Relaxed structures: amorphous W70Si17Cu13

A learned potential made each cell by melting and quenching, and DFT then relaxed it at 0 K.

A cell of the glass, with its volume free (Cu12Si17W68), relaxed in r2SCAN:
97
Lattice="11.3719 0 0 0 11.3719 0 0 0 11.3719" pbc="T T T"
W 1.296 7.382 0.021
W 7.106 0.482 0.446
Cu 8.196 4.581 0.447
W 3.807 6.278 0.439
W 8.412 9.099 0.493
W 1.391 10.187 0.458
W 2.497 1.414 0.78
W 1.455 4.663 0.887
Cu 5.534 8.754 0.93
W 10.107 0.796 0.967
W 10.238 6.453 1.445
W 10.272 3.649 1.491
W 7.059 6.826 1.544
Si 3.177 8.565 1.453
Si 5.068 2.12 1.558
W 4.253 10.915 1.706
W 10.774 8.986 1.815
W 7.896 2.459 1.889
W 5.947 4.464 2.126
Si 6.821 10.137 2.245
W 3.263 4.013 2.587
Si 0.356 11.199 2.595
W 0.881 2.272 2.669
W 1.731 6.863 2.677
Si 4.384 6.432 2.888
W 8.522 5.159 3.131
W 9.009 11.028 3.157
Cu 6.24 0.867 3.293
Cu 5.657 8.479 3.345
W 3.549 1.313 3.472
W 8.359 8.232 3.473
W 2.529 9.758 3.522
W 0.311 4.669 3.592
W 9.626 2.28 3.731
W 10.506 6.918 4.131
Cu 7.093 3.213 4.267
W 11.266 9.502 4.43
W 6.319 6.012 4.488
Cu 6.942 10.322 4.549
W 1.456 0.477 4.761
Si 2.21 3.098 4.756
W 2.796 5.5 4.825
Cu 4.675 3.585 5.081
Si 1.373 7.601 5.112
W 3.89 7.928 5.064
Si 10.402 0.273 5.339
Cu 9.496 4.291 5.282
W 4.502 10.619 5.278
W 8.059 1.103 5.585
W 11.363 2.516 5.901
W 8.686 6.638 5.941
W 6.446 8.266 5.887
W 9.046 9.594 5.888
Si 5.698 1.525 6.25
W 3.213 1.522 6.446
W 0.271 5.262 6.434
W 2.172 9.717 6.391
Cu 6.735 3.84 6.516
Si 4.713 5.768 6.491
W 11.014 7.972 6.943
W 2.568 4.067 7.194
W 6.799 10.614 7.196
W 2.463 6.906 7.271
W 9.07 3.502 7.617
W 9.619 0.964 7.692
W 1.173 0.639 7.759
W 6.888 6.269 7.763
W 4.699 8.508 7.827
Si 10.577 10.088 8.096
W 4.247 11.168 8.2
W 4.783 2.737 8.34
W 9.707 5.926 8.266
W 8.096 8.558 8.458
W 11.368 3.246 8.59
W 6.976 1.38 8.842
W 4.562 5.335 8.949
W 1.579 9.316 8.938
Si 6.978 4.029 9.008
Si 0.619 6.808 8.965
W 2.398 2.492 9.447
Si 3.178 7.314 9.609
Cu 2.017 5.122 9.701
W 8.81 10.94 9.844
Si 2.426 0.064 9.933
W 6.334 10.142 9.942
W 11.313 0.38 10.049
W 5.903 7.575 10.094
W 10.371 8.384 10.165
W 9.14 2.448 10.349
W 8.38 6.643 10.428
W 4.692 0.986 10.596
W 10.719 5.143 10.564
W 3.824 9.492 10.563
Cu 6.464 2.943 11.03
Si 0.341 2.631 11.114
Si 6.071 5.278 11.09
Cu 3.987 3.668 11.252

A cell of the glass, with its volume free (Cu14Si17W71), relaxed in r2SCAN:
102
Lattice="11.5399 0 0 0 11.5399 0 0 0 11.5399" pbc="T T T"
W 4.364 5.639 0.063
Cu 9.449 5.165 0.181
Si 5.421 1.39 0.344
W 1.207 9.698 0.414
W 7.81 0.44 0.542
Si 2.209 6.994 0.85
W 8.524 7.737 0.808
Si 1.271 2.508 0.898
W 11.12 7.215 1.002
W 6.963 5.62 1.174
W 8.088 3.131 1.316
W 9.86 10.168 1.253
Cu 11.539 4.669 1.416
Cu 5.53 7.859 1.408
W 5.324 3.658 1.694
W 5.049 10.617 1.699
Cu 10.598 2.587 2.036
W 2.596 4.411 2.131
Cu 3.158 8.475 2.239
W 0.749 0.259 2.251
W 3.46 1.447 2.258
Si 9.14 0.778 2.582
W 6.603 1.447 2.752
W 9.352 5.342 2.764
W 7.481 10.05 2.897
W 0.78 9.102 2.991
W 4.54 6.022 3.153
W 1.199 6.426 3.248
W 7.174 7.399 3.313
W 9.889 7.897 3.263
Si 2.978 10.712 3.343
Si 1.611 2.147 3.819
Cu 0.189 4.022 3.763
W 6.784 4.593 3.819
Cu 8.684 2.839 3.907
W 4.914 8.909 3.861
W 10.197 10.429 3.927
Si 4.813 2.761 4.064
W 10.823 1.402 4.343
W 5.262 0.053 4.536
W 2.718 4.219 4.778
W 2.927 7.193 5.016
Si 8.49 6.305 5.079
W 1.071 11.294 5.099
W 8.133 0.146 5.167
Si 10.037 4.47 5.255
Cu 6.768 2.383 5.484
W 0.08 8.572 5.498
W 3.273 1.352 5.592
W 8.807 8.816 5.636
W 6.005 6.792 5.71
W 3.069 9.861 5.815
W 5.11 4.411 5.924
W 0.745 5.554 5.886
W 6.225 9.47 5.981
Si 9.482 2.301 6.093
W 0.625 2.622 6.333
W 7.749 4.529 6.734
W 10.343 11.258 6.793
Si 6.276 0.588 6.879
W 10.115 6.446 6.995
Cu 3.179 5.599 7.113
Si 4.191 7.947 7.2
Si 0.95 10.006 7.336
Cu 3.007 3.148 7.356
W 1.603 7.62 7.454
Cu 4.446 11.124 7.487
W 1.921 0.68 7.8
W 7.74 7.295 7.751
W 7.898 10.308 7.818
Cu 5.812 2.888 7.932
W 10.335 3.887 7.899
W 8.218 1.725 7.973
W 10.37 8.894 8.183
W 5.607 5.645 8.32
W 1.014 5.12 8.547
Cu 10.816 1.473 8.65
W 5.731 9.078 8.885
W 2.907 9.762 9.037
W 4.062 1.481 9.329
Cu 3.635 4.268 9.265
W 8.289 4.966 9.335
W 3.43 6.861 9.461
W 6.588 0.651 9.599
W 10.4 6.517 9.646
W 0.405 10.878 9.643
W 1.432 2.479 9.734
Si 8.311 8.555 9.779
W 9.222 11.237 9.872
W 1.1 7.827 10.057
W 8.706 2.523 10.393
W 6.092 3.768 10.441
Si 10.894 3.85 10.416
W 6.375 7.007 10.47
Si 4.738 10.852 10.509
Si 10.522 8.963 10.73
W 1.661 4.985 11.022
W 3.837 8.727 11.268
W 2.614 0.339 11.439
W 11.039 0.992 11.427
W 3.509 3.002 11.424
W 6.836 9.689 11.426

A cell of the glass, with its volume free (Cu12Si17W69), relaxed in r2SCAN:
98
Lattice="11.3967 0 0 0 11.3967 0 0 0 11.3967" pbc="T T T"
W 7.568 2.373 0.02
W 8.064 9.286 0.198
Si 3.526 0.581 0.258
W 0.413 6.754 0.32
W 4.942 9.79 0.306
Si 0.535 11.138 0.301
W 4.624 2.936 0.615
W 2.364 4.82 0.699
W 7.067 4.867 0.931
W 9.79 4.644 0.973
W 10.465 1.835 1.131
W 4.67 5.803 1.235
W 2.05 9.422 1.213
W 1.888 2.146 1.3
Cu 10.432 9.886 1.446
W 8.436 0.337 1.795
Si 6.063 1.267 1.824
Cu 9.623 7.434 1.769
W 6.797 7.562 1.788
W 4.478 8.605 2.586
Cu 6.342 10.364 2.56
W 3.841 0.233 2.725
W 8.163 2.982 2.744
Si 0.3 8.31 2.68
Si 5.57 3.612 2.83
W 2.391 6.902 2.756
Si 8.481 9.282 2.805
W 0.736 0.145 2.882
W 0.079 3.163 3.077
W 3.008 4.241 3.052
Cu 8.211 5.708 3.131
W 11.27 5.758 3.111
W 5.202 6.002 3.667
Cu 9.775 1.216 3.842
W 2.422 9.737 3.988
Cu 2.148 2.019 4.093
W 10.531 9.949 4.292
W 6.052 1.486 4.37
Cu 7.897 10.905 4.441
W 9.511 7.487 4.526
W 6.831 7.94 4.488
W 9.611 4.131 4.668
Cu 6.939 4.261 4.75
Si 4.004 7.902 5.019
W 5.283 10.056 4.978
W 0.954 7.731 5.095
W 4.372 3.519 5.196
Cu 3.064 5.892 5.215
W 3.698 0.552 5.428
W 1.151 4.389 5.365
W 8.164 2.14 5.825
W 11.274 2.052 5.781
W 0.985 10.877 5.985
Si 10.685 5.935 6.196
W 5.495 6.006 6.187
Si 8.333 9.092 6.315
W 9.692 11.329 6.341
Si 2.416 2.52 6.46
W 8.235 6.355 6.658
W 6.821 0.029 6.818
W 2.591 9.087 6.938
W 5.943 8.501 7.131
W 1.427 6.397 7.33
W 10.689 8.371 7.321
W 4.928 2.011 7.436
W 6.704 4.003 7.351
W 9.563 3.881 7.465
W 3.508 4.529 7.579
Si 4.51 10.742 7.557
W 2.335 0.677 8.007
Si 10.418 1.409 8.187
W 0.776 3.484 8.233
W 3.807 7.109 8.293
Si 6.303 6.304 8.447
W 8.737 10.317 8.594
W 0.179 10.538 8.611
W 7.814 1.698 8.669
W 8.309 7.794 8.903
W 10.492 5.941 9.166
Cu 4.068 9.335 9.298
W 1.373 8.221 9.411
Cu 6.392 9.72 9.381
W 5.034 0.709 9.724
Si 5.831 3.095 9.671
W 7.899 4.793 9.683
W 1.875 5.521 9.694
W 3.073 2.795 9.88
W 0.781 1.486 10.049
W 9.832 3.036 9.998
W 4.592 5.204 10.14
Cu 2.353 10.615 10.207
W 10.416 8.717 10.408
W 9.631 0.262 10.627
W 6.106 7.395 10.661
Si 7.101 11.385 10.856
Si 0.457 3.824 11.055
Si 8.702 6.724 11.209
W 3.236 7.571 11.243

A cell of the glass, with its volume free (Cu14Si17W71), relaxed in r2SCAN:
102
Lattice="11.5629 0 0 0 11.5629 0 0 0 11.5629" pbc="T T T"
W 9.933 9.531 0.05
W 1.379 1.935 0.123
Si 8.689 7.109 0.154
W 3.651 0.597 0.509
Cu 5.396 2.973 0.57
W 1.117 11.002 0.55
W 5.547 10.189 0.837
W 10.293 0.881 0.948
W 8 2.644 0.884
W 6.646 5.386 0.898
Cu 3.198 3.518 1.01
Si 0.628 8.547 0.981
W 7.967 11.267 1.178
W 4.102 5.862 1.608
W 9.702 4.975 1.725
W 7.556 8.585 1.674
W 3.19 8.827 1.773
W 1.293 6.222 2.019
W 0.471 3.723 2.126
W 6.189 1.165 2.388
W 10.1 7.709 2.377
Cu 11.048 10.309 2.497
W 2.761 1.862 2.844
W 5.414 7.799 2.827
Si 4.151 11.224 2.772
Si 7.787 6.212 2.992
W 0.156 1.279 3.149
W 5.184 3.393 3.059
Cu 1.824 10.719 3.082
Cu 8.865 1.251 3.212
Cu 2.796 4.545 3.268
Si 8.961 10.033 3.312
W 7.789 3.767 3.439
W 0.906 8.212 3.521
W 6.435 10.242 3.71
Si 10.192 3.177 4.035
W 3.147 7.108 4.137
W 10.34 5.797 4.229
W 5.193 5.408 4.622
W 8.064 8.005 4.576
W 3.759 9.699 4.607
Si 7.044 0.931 4.805
W 0.985 3.73 4.783
W 4.588 0.981 5.009
Si 3.534 3.245 5.014
Si 10.959 11.323 5.04
W 1.856 0.747 5.155
W 10.398 8.82 5.333
Si 6.274 3.148 5.539
W 7.718 5.653 5.592
W 5.607 8.07 5.594
W 1.385 9.66 5.669
Cu 8.702 2.125 5.768
W 0.955 6.736 5.755
W 8.48 10.665 5.837
W 11.358 2.015 6.389
W 3.2 5.333 6.373
Cu 9.864 4.096 6.482
W 5.853 10.654 6.473
Cu 3.14 8.001 6.744
W 10.061 6.577 6.83
Cu 0.835 4.421 7.135
W 3.341 10.849 7.091
W 2.666 2.249 7.152
Si 5.938 6.276 7.282
W 7.939 8.13 7.439
Cu 9.516 0.604 7.617
Si 0.103 8.515 7.568
W 0.472 11.172 7.577
Si 4.851 1.297 7.876
Cu 7.165 1.463 7.875
W 5.329 3.951 7.915
Cu 8.115 5.022 8.106
Si 7.476 10.588 8.312
W 5.524 8.644 8.361
Si 2.757 4.291 8.639
W 1.232 6.61 8.618
W 3.943 6.545 8.842
W 9.817 9.883 8.785
Cu 2.898 9.001 8.922
W 0.786 2.488 9.019
W 10.837 4.846 8.996
W 9.347 2.665 9.074
W 9.661 7.309 9.37
W 2.29 0.081 9.498
W 5.172 11.016 9.567
W 6.779 6.55 9.781
W 11.074 0.4 10.015
W 3.709 2.361 10.027
W 6.821 3.247 9.962
W 0.522 9.125 10.011
W 8.381 0.458 10.233
W 7.453 9.161 10.443
W 4.529 4.876 10.653
W 8.725 4.865 10.685
W 1.722 4.679 10.886
Si 3.283 9.783 10.994
W 2.408 7.249 11.121
Si 6.148 1.033 11.278
W 10.716 3.236 11.262
W 11.184 6.434 11.397
W 5.09 7.695 11.41

A cell of the glass, with its volume free (Cu12Si17W69), relaxed in r2SCAN:
98
Lattice="11.4135 0 0 0 11.4135 0 0 0 11.4135" pbc="T T T"
Cu 3.053 0.84 0.046
W 2.236 3.56 0.14
W 2.515 6.904 0.136
W 5.468 2.122 0.183
Cu 2.501 9.693 0.244
W 4.492 4.924 0.636
W 4.687 8.097 0.688
W 8.224 2.272 0.818
W 0.633 1.52 0.937
W 6.965 6.557 1.243
Cu 0.181 9.881 1.525
Si 0.326 4.276 1.597
W 9.436 8.222 1.647
W 7.038 9.626 1.635
W 9.255 11.218 1.615
Cu 6.438 3.874 1.92
W 9.24 5.093 1.894
W 0.22 6.861 2.149
W 3.687 2.338 2.158
W 4.442 10.43 2.158
W 6.368 0.865 2.319
W 10.201 2.567 2.535
W 2.473 5.273 2.544
W 2.462 8.334 2.493
W 2.065 11.266 2.599
W 5.112 7.68 3.238
Si 4.802 4.856 3.275
Si 11.017 0.298 3.429
W 1.385 2.376 3.439
Si 7.561 7.874 3.409
Cu 7.903 3.026 3.517
W 7.217 5.553 3.914
W 8.477 0.657 3.977
Cu 5.665 2.857 4.123
W 0.361 4.68 4.147
W 0.265 9.339 4.06
W 9.773 6.902 4.213
W 9.036 9.603 4.197
W 6.202 9.962 4.296
W 4.011 0.831 4.443
Si 9.337 4.423 4.52
W 3.244 9.551 4.66
W 3.473 6.341 4.896
W 3.226 3.316 5.102
W 1.073 7.181 5.063
Si 6.394 0.969 5.218
W 1.341 0.381 5.254
W 10.241 2.127 5.323
Si 5.915 7.051 5.565
Cu 5.547 4.671 5.674
W 10.235 10.888 6.234
W 8.008 3.34 6.421
Si 1.854 5.058 6.392
W 8.21 6.143 6.486
W 10.42 8.136 6.455
Si 7.706 9.628 6.455
W 0.997 2.729 6.582
W 10.669 5.178 6.603
W 5.134 10.571 6.68
Si 3.824 8.289 6.797
W 1.6 9.584 6.794
W 5.325 2.46 6.952
W 3.047 0.942 7.127
W 7.645 0.692 7.409
W 4.15 5.888 7.506
W 1.561 7.052 7.799
Si 0.561 0.338 7.852
Cu 3.048 3.482 7.907
W 6.156 7.896 7.874
W 10.172 2.218 8.132
W 6.526 4.841 8.071
Cu 8.757 8.522 8.44
Si 10.586 6.784 8.724
W 11.31 9.304 8.718
Si 9.477 11.114 8.74
W 0.675 4.368 8.788
Si 6.439 10.194 8.799
W 9.239 4.639 8.89
W 5.044 0.913 9.078
W 2.623 10.793 9.174
W 7.501 2.49 9.269
Si 7.776 6.581 9.266
W 1.512 1.937 9.487
W 3.884 8.488 9.499
W 4.854 3.627 9.615
Cu 2.844 5.376 9.641
W 5.342 6.354 10.048
Si 9.998 1.004 10.64
W 7.058 8.541 10.611
W 7.51 0.1 10.674
Cu 0.519 10.946 10.719
W 10.467 3.382 10.916
W 0.226 5.777 10.924
W 9.497 9.672 10.869
W 7.375 4.497 10.951
Cu 9.177 6.653 11.032
W 5.004 10.585 11.001
Si 0.342 8.369 11.242

A cell of the glass, with its volume free (Cu14Si17W71), relaxed in r2SCAN:
102
Lattice="11.5441 0 0 0 11.5441 0 0 0 11.5441" pbc="T T T"
Cu 11.23 4.869 0.027
W 7.58 10.013 0.135
Cu 10.788 7.249 0.263
Si 3.001 9.199 0.317
Si 5.654 0.424 0.354
W 1.799 7.069 0.575
Si 8.676 2.043 0.668
W 8.552 4.617 0.774
Si 10.082 9.541 0.801
W 3.127 0.123 1.029
W 5.966 5.411 1.164
W 4.413 2.589 1.305
W 8.604 7.193 1.361
Si 0.712 1.116 1.509
Cu 11.097 3.153 1.649
Cu 4.352 7.678 1.588
W 3.352 5.192 1.714
W 0.921 9.889 1.801
W 9.984 0.377 1.965
Si 0.949 5.033 2.028
W 5.441 10.178 2.098
Si 6.704 3.271 2.288
W 7.131 0.799 2.376
Si 11.31 7.621 2.541
W 2.21 2.721 2.634
W 8.209 9.924 2.684
W 6.56 7.88 2.787
W 9.07 2.87 3.128
W 10.216 5.283 3.08
Si 3.127 10.126 3.093
W 2.278 7.391 3.261
W 4.335 1.009 3.479
W 7.393 5.349 3.522
W 1.375 0.227 3.761
W 4.648 3.661 3.845
W 10.628 9.769 3.825
Cu 9.058 7.676 3.893
W 4.642 6.157 4.009
W 11.486 2.469 4.171
W 1.784 4.924 4.424
W 4.522 8.691 4.523
W 9.007 0.318 4.647
W 7.082 2.619 4.742
W 11.507 7.146 5.076
W 1.574 9.365 5.073
W 6.429 11.395 5.128
Si 8.003 9.384 5.168
Cu 6.769 7.28 5.272
W 2.453 2.143 5.367
Si 11.011 4.721 5.538
W 8.863 5.904 5.644
W 3.795 11.061 5.564
Si 9.598 2.489 5.837
W 2.647 7.052 5.998
W 11.163 0.292 6.088
W 4.981 2.065 6.21
W 3.714 4.556 6.283
W 6.406 4.74 6.354
W 10.194 9.072 6.391
Si 5.044 6.895 6.723
W 6.078 9.303 6.823
W 0.455 2.951 6.898
Cu 1.682 10.975 7.11
W 7.478 1.776 7.257
W 3.532 9.12 7.393
W 8.466 10.764 7.491
W 8.81 4.202 7.574
W 1.2 5.577 7.555
W 10.27 6.563 7.649
Si 3.247 1.003 7.749
W 0.801 8.456 7.781
W 7.659 7.139 7.878
W 5.481 11.444 8.133
W 9.88 1.435 8.322
W 2.608 3.353 8.443
Si 11.012 10.563 8.488
Cu 3.995 5.683 8.573
W 5.642 2.941 8.737
W 0.986 1.293 8.988
Cu 5.271 7.763 8.978
W 11.078 4.045 9.144
Si 7.156 9.431 9.182
W 2.612 10.562 9.495
W 2.612 7.774 9.56
W 6.627 5.241 9.694
W 9.558 8.537 9.663
Si 0.163 6.675 9.767
W 7.296 0.632 9.873
Cu 8.513 3.163 9.864
W 9.151 5.873 10.046
W 3.886 1.313 10.24
Cu 1.91 5.197 10.18
W 5.001 9.967 10.507
Cu 9.771 11.15 10.485
W 0.559 9.172 10.558
W 4.175 4.097 10.654
W 10.788 2.053 10.852
Cu 4.388 6.615 10.96
W 6.953 7.469 10.978
Cu 0.85 0.027 11.153
W 6.477 2.815 11.299
W 1.845 2.826 11.405
